Relaxed structures from a DFT study of Mo on Ru's site at the basal ⟨a⟩ edge dislocation in Ru (P63/mmc)

They can include metastable forms and reference structures, such as a clean host or a free molecule. Learned potentials proposed many of the starting structures, and made any amorphous part.

The defect in the dipole's cell (MoRu743), relaxed in PBEsol with the first 506 atoms held:
744
Lattice="41.8698 0 0 0.0729 25.5336 2.3305 0 0 9.3219" pbc="T T T"
Ru 9.901 5.577 0.554
Ru 4.471 1.298 0.74
Ru 15.733 1.311 0.733
Ru 7.262 1.406 0.698
Ru 10.095 1.443 0.69
Ru 12.938 1.419 0.696
Ru 4.173 5.471 0.749
Ru 16.022 5.474 0.738
Ru 7.103 5.578 0.681
Ru 13.245 5.621 0.669
Ru 21.319 1.009 0.784
Ru 1.676 1.15 0.764
Ru 18.534 1.159 0.763
Ru 24.264 5.072 0.781
Ru 21.541 5.201 0.775
Ru 40.57 5.202 0.775
Ru 1.43 5.335 0.768
Ru 18.815 5.339 0.767
Ru 8.628 3.496 1.405
Ru 11.547 3.532 1.365
Ru 0.19 3.17 1.537
Ru 20.036 3.173 1.536
Ru 2.963 3.311 1.514
Ru 17.249 3.324 1.504
Ru 5.788 3.47 1.456
Ru 14.428 3.473 1.461
Ru 31.063 7.032 1.546
Ru 25.691 7.139 1.548
Ru 28.376 7.061 1.546
Ru 33.751 7.065 1.547
Ru 36.436 7.144 1.549
Ru 28.44 11.312 1.517
Ru 31.072 11.28 1.512
Ru 33.706 11.315 1.518
Ru 25.809 11.398 1.529
Ru 36.339 11.405 1.531
Ru 23.187 11.537 1.545
Ru 38.963 11.541 1.546
Ru 23.345 15.846 1.531
Ru 22.799 3.031 1.552
Ru 23.013 7.254 1.551
Ru 39.115 7.257 1.551
Ru 20.35 7.39 1.56
Ru 41.782 7.389 1.557
Ru 2.553 7.53 1.575
Ru 17.712 7.539 1.58
Ru 5.15 7.698 1.622
Ru 15.136 7.723 1.636
Ru 20.576 11.691 1.563
Ru 41.578 11.687 1.561
Ru 2.316 11.837 1.58
Ru 17.971 11.848 1.583
Ru 4.92 11.984 1.602
Ru 15.368 11.998 1.605
Ru 7.533 12.089 1.621
Ru 10.146 12.115 1.636
Ru 12.755 12.094 1.623
Ru 20.738 16.004 1.55
Ru 41.43 16 1.55
Ru 2.19 16.139 1.56
Ru 18.112 16.15 1.561
Ru 4.835 16.262 1.568
Ru 7.493 16.35 1.574
Ru 15.468 16.273 1.569
Ru 10.153 16.38 1.577
Ru 12.812 16.356 1.575
Ru 7.663 7.888 1.708
Ru 12.62 7.874 1.74
Ru 10.159 7.818 1.769
Ru 11.422 5.6 2.842
Ru 8.68 5.588 2.918
Ru 8.665 1.425 3.028
Ru 11.523 1.447 3.008
Ru 14.332 1.374 3.049
Ru 5.598 5.536 3.048
Ru 22.711 0.936 3.125
Ru 0.287 1.079 3.105
Ru 19.927 1.083 3.104
Ru 3.072 1.224 3.084
Ru 17.135 1.235 3.081
Ru 5.876 1.366 3.051
Ru 25.622 5.018 3.114
Ru 22.904 5.135 3.109
Ru 39.209 5.138 3.109
Ru 0.062 5.268 3.103
Ru 20.179 5.269 3.102
Ru 2.804 5.402 3.094
Ru 17.424 5.408 3.087
Ru 14.637 5.551 3.055
Ru 28.409 9.181 3.082
Ru 31.069 9.156 3.08
Ru 33.728 9.185 3.083
Ru 25.753 9.265 3.088
Ru 36.386 9.271 3.089
Ru 23.11 9.389 3.096
Ru 39.031 9.393 3.096
Ru 20.483 9.535 3.108
Ru 41.662 9.532 3.106
Ru 2.405 9.682 3.123
Ru 17.877 9.694 3.126
Ru 25.853 13.541 3.052
Ru 23.251 13.691 3.074
Ru 20.646 13.848 3.094
Ru 41.514 13.845 3.095
Ru 2.259 13.991 3.11
Ru 18.035 14.002 3.112
Ru 4.883 14.128 3.126
Ru 15.413 14.139 3.127
Ru 7.516 14.218 3.138
Ru 12.781 14.225 3.141
Ru 10.149 14.255 3.145
Ru 20.871 18.149 3.099
Ru 2.106 18.274 3.105
Ru 18.208 18.285 3.106
Ru 4.784 18.389 3.108
Ru 15.529 18.399 3.109
Ru 7.47 18.469 3.11
Ru 10.157 18.503 3.111
Ru 12.845 18.476 3.11
Ru 21.185 22.365 3.122
Ru 1.918 22.499 3.104
Ru 18.419 22.509 3.104
Ru 4.67 22.621 3.091
Ru 15.664 22.633 3.09
Ru 7.418 22.709 3.08
Ru 10.166 22.745 3.076
Ru 12.916 22.717 3.08
Ru 4.992 9.849 3.151
Ru 15.295 9.866 3.158
Ru 7.577 9.971 3.202
Ru 10.145 9.992 3.228
Ru 12.716 9.982 3.209
Ru 10.095 3.496 3.707
Ru 12.965 3.523 3.729
Ru 4.374 3.387 3.818
Ru 15.847 3.402 3.819
Ru 7.219 3.535 3.766
Ru 29.757 11.286 3.844
Ru 32.388 11.289 3.843
Ru 6.004 24.78 3.836
Ru 14.339 24.794 3.835
Ru 8.776 24.852 3.818
Ru 11.563 24.857 3.816
Ru 21.42 3.101 3.875
Ru 1.574 3.241 3.858
Ru 18.645 3.248 3.851
Ru 29.719 7.038 3.877
Ru 27.032 7.095 3.877
Ru 35.094 7.098 3.878
Ru 24.351 7.192 3.88
Ru 37.776 7.198 3.88
Ru 21.679 7.32 3.885
Ru 40.451 7.322 3.884
Ru 1.236 7.458 3.894
Ru 19.028 7.463 3.896
Ru 3.858 7.61 3.922
Ru 16.419 7.627 3.931
Ru 27.124 11.348 3.852
Ru 35.023 11.35 3.854
Ru 24.496 11.463 3.868
Ru 37.652 11.47 3.869
Ru 21.881 11.614 3.884
Ru 40.271 11.614 3.884
Ru 1.012 11.762 3.901
Ru 19.273 11.769 3.903
Ru 3.618 11.914 3.922
Ru 16.671 11.926 3.925
Ru 6.225 12.043 3.942
Ru 14.065 12.057 3.946
Ru 22.046 15.927 3.871
Ru 0.873 16.07 3.886
Ru 19.427 16.079 3.886
Ru 3.511 16.205 3.895
Ru 16.792 16.215 3.895
Ru 6.163 16.311 3.901
Ru 14.141 16.321 3.902
Ru 8.823 16.374 3.906
Ru 11.482 16.376 3.906
Ru 19.677 20.339 3.882
Ru 3.369 20.455 3.876
Ru 16.955 20.466 3.876
Ru 6.086 20.557 3.871
Ru 8.803 20.618 3.868
Ru 11.521 20.618 3.868
Ru 14.239 20.567 3.871
Ru 19.899 24.53 3.872
Ru 3.228 24.663 3.855
Ru 17.116 24.674 3.852
Ru 6.408 7.809 3.983
Ru 13.884 7.835 4.021
Ru 8.841 12.116 3.961
Ru 11.449 12.112 3.962
Ru 8.9 7.882 4.086
Ru 11.399 7.853 4.086
Ru 10.269 5.571 5.209
Ru 13.051 5.58 5.301
Ru 21.319 1.009 5.445
Ru 1.677 1.151 5.426
Ru 18.533 1.158 5.423
Ru 4.471 1.296 5.399
Ru 15.732 1.314 5.398
Ru 7.263 1.408 5.362
Ru 10.099 1.441 5.35
Ru 12.938 1.415 5.354
Ru 24.264 5.072 5.442
Ru 21.542 5.2 5.436
Ru 40.57 5.203 5.437
Ru 1.424 5.335 5.429
Ru 18.805 5.34 5.428
Ru 4.2 5.466 5.408
Ru 16.055 5.485 5.403
Ru 6.974 5.611 5.356
Ru 27.08 9.217 5.416
Ru 29.738 9.161 5.411
Ru 32.398 9.161 5.412
Ru 35.058 9.222 5.416
Ru 24.429 9.324 5.422
Ru 37.711 9.328 5.423
Ru 21.794 9.461 5.431
Ru 40.349 9.462 5.431
Ru 1.101 9.605 5.444
Ru 19.177 9.613 5.447
Ru 24.552 13.614 5.393
Ru 21.949 13.77 5.415
Ru 40.21 13.77 5.416
Ru 0.951 13.918 5.433
Ru 19.341 13.926 5.434
Ru 3.57 14.062 5.449
Ru 22.193 18.076 5.422
Ru 0.77 18.21 5.434
Ru 19.542 18.219 5.433
Ru 3.444 18.335 5.437
Ru 16.87 18.346 5.438
Ru 6.126 18.435 5.439
Ru 14.188 18.442 5.44
Ru 8.813 18.493 5.441
Ru 11.502 18.498 5.441
Ru 19.799 22.439 5.442
Ru 3.295 22.563 5.428
Ru 17.041 22.574 5.428
Ru 6.044 22.671 5.416
Ru 8.793 22.734 5.408
Ru 11.54 22.739 5.406
Ru 14.29 22.681 5.415
Ru 3.703 9.761 5.466
Ru 16.585 9.782 5.469
Ru 6.28 9.925 5.505
Ru 14.003 9.938 5.516
Ru 16.725 14.076 5.45
Ru 6.198 14.183 5.463
Ru 8.833 14.246 5.474
Ru 14.098 14.19 5.466
Ru 11.465 14.251 5.474
Ru 8.864 9.995 5.552
Ru 11.425 9.997 5.553
Ru 8.654 3.524 6.037
Ru 5.778 3.46 6.131
Ru 11.563 3.492 6.06
Ru 14.411 3.491 6.104
Ru 10.173 24.868 6.145
Ru 22.8 3.03 6.213
Ru 0.189 3.17 6.199
Ru 20.034 3.174 6.195
Ru 2.968 3.313 6.171
Ru 17.253 3.323 6.17
Ru 31.063 7.032 6.207
Ru 25.691 7.139 6.209
Ru 28.375 7.061 6.207
Ru 33.75 7.065 6.208
Ru 36.436 7.144 6.209
Ru 23.013 7.254 6.212
Ru 39.115 7.258 6.212
Ru 20.35 7.39 6.219
Ru 41.782 7.389 6.219
Ru 2.556 7.528 6.234
Ru 17.717 7.541 6.242
Ru 28.44 11.312 6.177
Ru 31.072 11.28 6.172
Ru 33.706 11.316 6.179
Ru 25.809 11.4 6.19
Ru 36.338 11.404 6.192
Ru 23.187 11.538 6.206
Ru 38.963 11.541 6.207
Ru 20.576 11.691 6.224
Ru 41.578 11.687 6.222
Ru 2.316 11.837 6.241
Ru 17.971 11.849 6.244
Ru 23.345 15.846 6.192
Ru 20.739 16.005 6.21
Ru 41.43 15.999 6.211
Ru 2.19 16.139 6.221
Ru 18.112 16.15 6.222
Ru 4.835 16.262 6.229
Ru 7.493 16.349 6.235
Ru 15.468 16.273 6.23
Ru 10.152 16.38 6.238
Ru 12.812 16.356 6.235
Ru 21.04 20.27 6.215
Ru 2.01 20.394 6.209
Ru 18.316 20.404 6.209
Ru 4.727 20.509 6.204
Ru 15.597 20.52 6.204
Ru 7.445 20.594 6.2
Ru 10.162 20.626 6.198
Ru 12.879 20.6 6.2
Ru 21.291 24.456 6.213
Ru 1.84 24.595 6.194
Ru 18.507 24.604 6.193
Ru 4.617 24.726 6.174
Ru 15.727 24.736 6.174
Ru 7.388 24.823 6.159
Ru 12.949 24.831 6.153
Ru 5.148 7.696 6.282
Ru 15.139 7.734 6.302
Ru 4.92 11.984 6.263
Ru 15.369 11.998 6.266
Ru 7.533 12.088 6.28
Ru 10.145 12.115 6.297
Ru 12.755 12.094 6.286
Ru 10.139 7.82 6.431
Ru 7.669 7.877 6.381
Ru 12.633 7.89 6.387
Ru 8.727 5.606 7.514
Ru 11.46 5.591 7.553
Ru 3.073 1.223 7.745
Ru 17.135 1.237 7.741
Ru 5.872 1.363 7.715
Ru 8.673 1.441 7.674
Ru 11.529 1.432 7.689
Ru 14.325 1.382 7.705
Ru 5.578 5.539 7.727
Ru 14.614 5.551 7.693
Ru 28.409 9.181 7.743
Ru 31.068 9.156 7.74
Ru 33.728 9.184 7.744
Ru 25.753 9.266 7.749
Ru 25.854 13.541 7.713
Ru 23.251 13.691 7.735
Ru 7.418 22.709 7.742
Ru 10.167 22.744 7.737
Ru 12.915 22.716 7.74
Ru 22.712 0.935 7.785
Ru 0.286 1.079 7.766
Ru 19.926 1.083 7.765
Ru 25.622 5.018 7.775
Ru 22.904 5.135 7.77
Ru 39.209 5.138 7.77
Ru 0.06 5.268 7.764
Ru 20.178 5.269 7.763
Ru 2.807 5.401 7.752
Ru 17.427 5.41 7.752
Ru 36.386 9.271 7.75
Ru 23.109 9.389 7.757
Ru 39.031 9.393 7.757
Ru 20.483 9.535 7.768
Ru 41.662 9.532 7.768
Ru 2.405 9.682 7.783
Ru 17.878 9.694 7.788
Ru 4.992 9.846 7.812
Ru 15.296 9.871 7.82
Ru 20.646 13.849 7.755
Ru 41.515 13.844 7.756
Ru 2.259 13.991 7.771
Ru 18.035 14.002 7.772
Ru 4.883 14.127 7.786
Ru 15.413 14.14 7.789
Ru 7.516 14.219 7.8
Ru 12.781 14.225 7.801
Ru 10.149 14.255 7.806
Ru 20.871 18.149 7.758
Ru 2.105 18.275 7.767
Ru 18.207 18.285 7.767
Ru 4.785 18.389 7.769
Ru 15.53 18.399 7.77
Ru 7.469 18.47 7.771
Ru 10.158 18.503 7.772
Ru 12.845 18.476 7.771
Ru 21.182 22.366 7.782
Ru 1.919 22.499 7.765
Ru 18.419 22.508 7.765
Ru 4.671 22.622 7.751
Ru 15.664 22.633 7.752
Ru 7.572 9.978 7.861
Ru 10.147 9.992 7.889
Ru 12.711 9.979 7.872
Ru 7.233 3.523 8.403
Ru 10.09 3.501 8.373
Ru 12.978 3.547 8.415
Ru 21.419 3.101 8.536
Ru 1.576 3.241 8.517
Ru 18.647 3.249 8.515
Ru 4.365 3.387 8.488
Ru 15.836 3.402 8.469
Ru 29.719 7.039 8.538
Ru 27.032 7.094 8.539
Ru 35.094 7.1 8.539
Ru 24.351 7.193 8.541
Ru 37.776 7.197 8.541
Ru 21.679 7.32 8.545
Ru 40.451 7.322 8.545
Ru 27.124 11.346 8.514
Ru 29.757 11.287 8.504
Ru 32.388 11.287 8.505
Ru 35.023 11.352 8.515
Ru 24.496 11.464 8.529
Ru 37.652 11.469 8.53
Ru 21.881 11.613 8.545
Ru 40.271 11.614 8.545
Ru 22.045 15.927 8.533
Ru 0.873 16.071 8.547
Ru 19.428 16.078 8.547
Ru 19.678 20.338 8.543
Ru 3.37 20.455 8.537
Ru 16.956 20.466 8.537
Ru 6.086 20.557 8.532
Ru 8.803 20.615 8.529
Ru 11.521 20.622 8.529
Ru 14.238 20.566 8.532
Ru 19.899 24.531 8.533
Ru 3.229 24.663 8.515
Ru 17.116 24.675 8.513
Ru 6.003 24.781 8.498
Ru 8.778 24.85 8.479
Ru 14.338 24.793 8.495
Ru 11.565 24.858 8.479
Ru 1.237 7.458 8.554
Ru 19.03 7.463 8.559
Ru 3.858 7.607 8.583
Ru 16.42 7.631 8.595
Ru 1.012 11.762 8.562
Ru 19.273 11.769 8.564
Ru 3.618 11.912 8.583
Ru 16.671 11.928 8.587
Ru 6.224 12.047 8.604
Ru 8.841 12.112 8.62
Ru 11.449 12.118 8.625
Ru 14.064 12.053 8.607
Ru 3.511 16.204 8.556
Ru 16.792 16.216 8.557
Ru 6.163 16.312 8.562
Ru 14.141 16.32 8.564
Ru 8.823 16.373 8.567
Ru 11.483 16.377 8.567
Ru 6.411 7.811 8.66
Ru 13.888 7.837 8.66
Ru 8.905 7.877 8.739
Ru 11.405 7.865 8.753
Ru 27.08 9.218 10.076
Ru 29.738 9.159 10.072
Ru 32.398 9.162 10.073
Ru 35.058 9.221 10.077
Ru 24.429 9.323 10.083
Ru 37.71 9.328 10.084
Ru 21.794 9.461 10.093
Ru 40.349 9.461 10.092
Ru 1.102 9.605 10.105
Ru 19.177 9.613 10.107
Ru 3.701 9.763 10.126
Ru 16.581 9.779 10.133
Ru 24.551 13.611 10.053
Ru 21.949 13.771 10.076
Ru 40.21 13.77 10.077
Ru 0.951 13.918 10.094
Ru 19.341 13.926 10.095
Ru 3.57 14.063 10.11
Ru 16.725 14.075 10.112
Ru 6.198 14.181 10.124
Ru 8.833 14.248 10.134
Ru 11.465 14.249 10.136
Ru 14.098 14.192 10.126
Ru 22.192 18.076 10.081
Ru 0.77 18.21 10.094
Ru 19.542 18.219 10.095
Ru 3.444 18.335 10.098
Ru 16.87 18.346 10.099
Ru 6.126 18.434 10.101
Ru 14.188 18.444 10.101
Ru 8.813 18.495 10.102
Ru 11.502 18.497 10.102
Ru 19.8 22.439 10.104
Ru 3.295 22.563 10.089
Ru 17.041 22.575 10.089
Ru 6.044 22.671 10.077
Ru 8.793 22.735 10.068
Ru 11.541 22.739 10.069
Ru 14.289 22.68 10.076
Ru 6.283 9.923 10.167
Ru 14.004 9.938 10.177
Ru 8.863 10.001 10.21
Ru 11.424 9.991 10.218
Ru 4.617 24.724 10.837
Ru 15.725 24.739 10.833
Ru 7.392 24.823 10.816
Ru 12.953 24.833 10.817
Ru 10.167 24.869 10.807
Ru 21.041 20.27 10.877
Ru 2.01 20.394 10.87
Ru 18.316 20.404 10.87
Ru 4.728 20.509 10.865
Ru 15.597 20.52 10.865
Ru 7.445 20.593 10.861
Ru 10.162 20.626 10.859
Ru 12.88 20.6 10.861
Ru 21.292 24.456 10.874
Ru 1.84 24.595 10.855
Ru 18.506 24.604 10.854
Ru 26.876 0.747 0.82
Ru 29.648 0.685 0.832
Ru 32.44 0.671 0.834
Ru 35.218 0.757 0.813
Ru 24.1 0.866 0.803
Ru 37.992 0.87 0.801
Ru 40.768 1.009 0.783
Ru 29.698 4.915 0.787
Ru 32.416 4.915 0.788
Ru 26.981 4.972 0.785
Ru 35.134 4.976 0.784
Ru 37.849 5.077 0.78
Ru 31.076 15.538 1.433
Ru 28.512 15.556 1.451
Ru 33.652 15.553 1.461
Ru 25.926 15.67 1.502
Ru 36.231 15.685 1.506
Ru 38.818 15.849 1.535
Ru 28.301 2.823 1.577
Ru 31.052 2.787 1.578
Ru 33.8 2.822 1.574
Ru 25.553 2.907 1.565
Ru 36.55 2.913 1.565
Ru 39.3 3.034 1.552
Ru 32.466 19.917 1.839
Ru 28.595 17.638 2.941
Ru 31.094 17.724 2.888
Ru 33.554 17.659 2.938
Ru 28.466 13.441 3.035
Ru 31.078 13.419 3.023
Ru 33.689 13.445 3.039
Ru 26.088 17.815 3.022
Ru 36.079 17.832 3.034
Ru 25.49 0.804 3.142
Ru 36.602 0.808 3.141
Ru 39.378 0.939 3.123
Ru 28.34 4.938 3.117
Ru 31.058 4.909 3.118
Ru 33.774 4.94 3.116
Ru 36.492 5.024 3.113
Ru 36.303 13.548 3.055
Ru 38.906 13.694 3.077
Ru 23.505 17.998 3.077
Ru 38.668 18.002 3.084
Ru 41.31 18.142 3.099
Ru 23.961 22.219 3.146
Ru 38.262 22.22 3.146
Ru 41.03 22.362 3.119
Ru 28.267 0.708 3.162
Ru 31.049 0.671 3.174
Ru 33.825 0.713 3.16
Ru 29.626 22.037 3.247
Ru 26.782 22.052 3.207
Ru 35.462 22.074 3.175
Mo 32.559 21.99 3.289
Ru 29.799 15.531 3.77
Ru 32.36 15.54 3.768
Ru 27.219 15.6 3.806
Ru 34.944 15.604 3.814
Ru 29.677 2.798 3.91
Ru 32.425 2.8 3.908
Ru 26.928 2.858 3.901
Ru 35.174 2.863 3.9
Ru 24.177 2.965 3.889
Ru 37.923 2.97 3.889
Ru 40.679 3.102 3.876
Ru 32.407 7.041 3.877
Ru 24.639 15.759 3.851
Ru 37.521 15.77 3.853
Ru 40.121 15.926 3.874
Ru 25.15 20.054 3.914
Ru 37.031 20.065 3.908
Ru 22.41 20.199 3.89
Ru 39.802 20.196 3.889
Ru 0.65 20.329 3.881
Ru 25.478 24.228 3.918
Ru 36.75 24.238 3.917
Ru 22.683 24.382 3.894
Ru 39.545 24.383 3.892
Ru 0.451 24.524 3.873
Ru 34.291 19.902 3.956
Ru 28.109 19.953 3.995
Ru 28.273 24.124 3.96
Ru 31.106 24.091 3.964
Ru 33.959 24.124 3.951
Ru 30.873 19.946 4.121
Ru 29.828 17.671 5.24
Ru 32.328 17.651 5.237
Ru 27.342 17.704 5.307
Ru 34.819 17.716 5.338
Ru 40.769 1.009 5.444
Ru 29.698 4.917 5.449
Ru 32.416 4.917 5.448
Ru 26.98 4.972 5.446
Ru 35.133 4.976 5.446
Ru 37.85 5.078 5.441
Ru 29.773 13.421 5.358
Ru 32.381 13.416 5.358
Ru 27.156 13.48 5.373
Ru 34.997 13.488 5.377
Ru 37.604 13.616 5.396
Ru 24.804 17.914 5.39
Ru 37.366 17.92 5.396
Ru 39.987 18.074 5.423
Ru 0.541 22.431 5.442
Ru 26.878 0.745 5.48
Ru 29.651 0.679 5.498
Ru 32.442 0.68 5.497
Ru 35.217 0.754 5.478
Ru 24.1 0.866 5.464
Ru 37.991 0.87 5.461
Ru 25.364 22.139 5.496
Ru 36.845 22.146 5.498
Ru 22.57 22.292 5.464
Ru 39.648 22.292 5.459
Ru 28.244 22.009 5.583
Ru 31.114 22.033 5.621
Ru 33.999 21.989 5.557
Ru 31.078 15.542 6.094
Ru 28.506 15.551 6.115
Ru 33.646 15.561 6.117
Ru 28.302 2.821 6.236
Ru 31.051 2.791 6.239
Ru 33.8 2.826 6.235
Ru 25.554 2.906 6.227
Ru 36.549 2.912 6.225
Ru 39.301 3.034 6.213
Ru 25.927 15.674 6.163
Ru 36.233 15.681 6.169
Ru 38.818 15.849 6.195
Ru 23.79 20.131 6.23
Ru 38.418 20.13 6.223
Ru 41.16 20.263 6.215
Ru 24.08 24.306 6.236
Ru 38.147 24.31 6.232
Ru 40.932 24.454 6.213
Ru 26.57 19.988 6.259
Ru 35.628 19.994 6.268
Ru 29.688 24.088 6.305
Ru 32.552 24.106 6.283
Ru 26.884 24.164 6.266
Ru 35.343 24.168 6.262
Ru 32.522 19.941 6.397
Ru 29.785 19.925 6.495
Ru 33.561 17.642 7.612
Ru 28.606 17.658 7.585
Ru 31.065 17.716 7.554
Ru 28.465 13.442 7.697
Ru 31.076 13.419 7.683
Ru 33.689 13.444 7.698
Ru 36.302 13.547 7.717
Ru 38.906 13.694 7.738
Ru 26.088 17.822 7.687
Ru 36.075 17.834 7.697
Ru 23.509 18 7.74
Ru 38.671 18.001 7.742
Ru 28.264 0.704 7.82
Ru 31.044 0.669 7.83
Ru 33.832 0.716 7.82
Ru 25.491 0.801 7.805
Ru 36.602 0.808 7.801
Ru 39.379 0.938 7.784
Ru 28.34 4.937 7.778
Ru 31.057 4.909 7.78
Ru 33.775 4.94 7.778
Ru 36.492 5.024 7.774
Ru 41.31 18.143 7.761
Ru 23.962 22.217 7.811
Ru 38.262 22.222 7.802
Ru 41.031 22.362 7.78
Ru 29.65 22.002 7.948
Ru 32.595 22.037 7.91
Ru 26.778 22.066 7.852
Ru 35.445 22.065 7.856
Ru 29.798 15.541 8.426
Ru 32.359 15.533 8.434
Ru 37.924 2.969 8.549
Ru 40.678 3.101 8.537
Ru 32.407 7.041 8.538
Ru 27.217 15.6 8.468
Ru 34.941 15.609 8.475
Ru 24.641 15.762 8.509
Ru 37.522 15.768 8.515
Ru 40.121 15.925 8.535
Ru 39.794 20.196 8.549
Ru 0.651 20.329 8.543
Ru 0.451 24.525 8.534
Ru 29.678 2.797 8.569
Ru 32.425 2.798 8.569
Ru 26.928 2.858 8.562
Ru 35.174 2.862 8.562
Ru 24.177 2.965 8.55
Ru 27.942 19.906 8.641
Ru 34.133 19.954 8.62
Ru 25.183 20.064 8.576
Ru 37.056 20.06 8.568
Ru 22.401 20.199 8.551
Ru 28.274 24.119 8.619
Ru 31.116 24.088 8.623
Ru 33.96 24.126 8.617
Ru 25.479 24.23 8.581
Ru 36.751 24.237 8.575
Ru 22.682 24.381 8.554
Ru 39.544 24.383 8.553
Ru 31.329 19.963 8.764
Ru 32.319 17.648 9.898
Ru 29.819 17.66 9.895
Ru 29.772 13.415 10.016
Ru 32.381 13.42 10.022
Ru 27.157 13.484 10.035
Ru 34.999 13.485 10.036
Ru 27.336 17.703 9.99
Ru 34.811 17.723 9.981
Ru 24.803 17.91 10.049
Ru 37.605 13.619 10.058
Ru 37.365 17.923 10.056
Ru 39.985 18.074 10.086
Ru 36.851 22.147 10.148
Ru 22.568 22.291 10.123
Ru 39.647 22.292 10.121
Ru 0.542 22.431 10.102
Ru 28.237 21.985 10.218
Ru 34.004 22.006 10.231
Ru 25.373 22.14 10.165
Ru 31.104 22.032 10.266
Ru 26.588 19.991 10.942
Ru 35.651 19.991 10.912
Ru 23.787 20.129 10.887
Ru 38.414 20.132 10.886
Ru 41.161 20.263 10.876
Ru 29.685 24.104 10.95
Ru 26.89 24.157 10.93
Ru 35.343 24.168 10.923
Ru 24.08 24.305 10.897
Ru 38.147 24.31 10.893
Ru 40.932 24.454 10.874
Ru 32.544 24.093 10.951
Ru 29.754 19.938 11.079
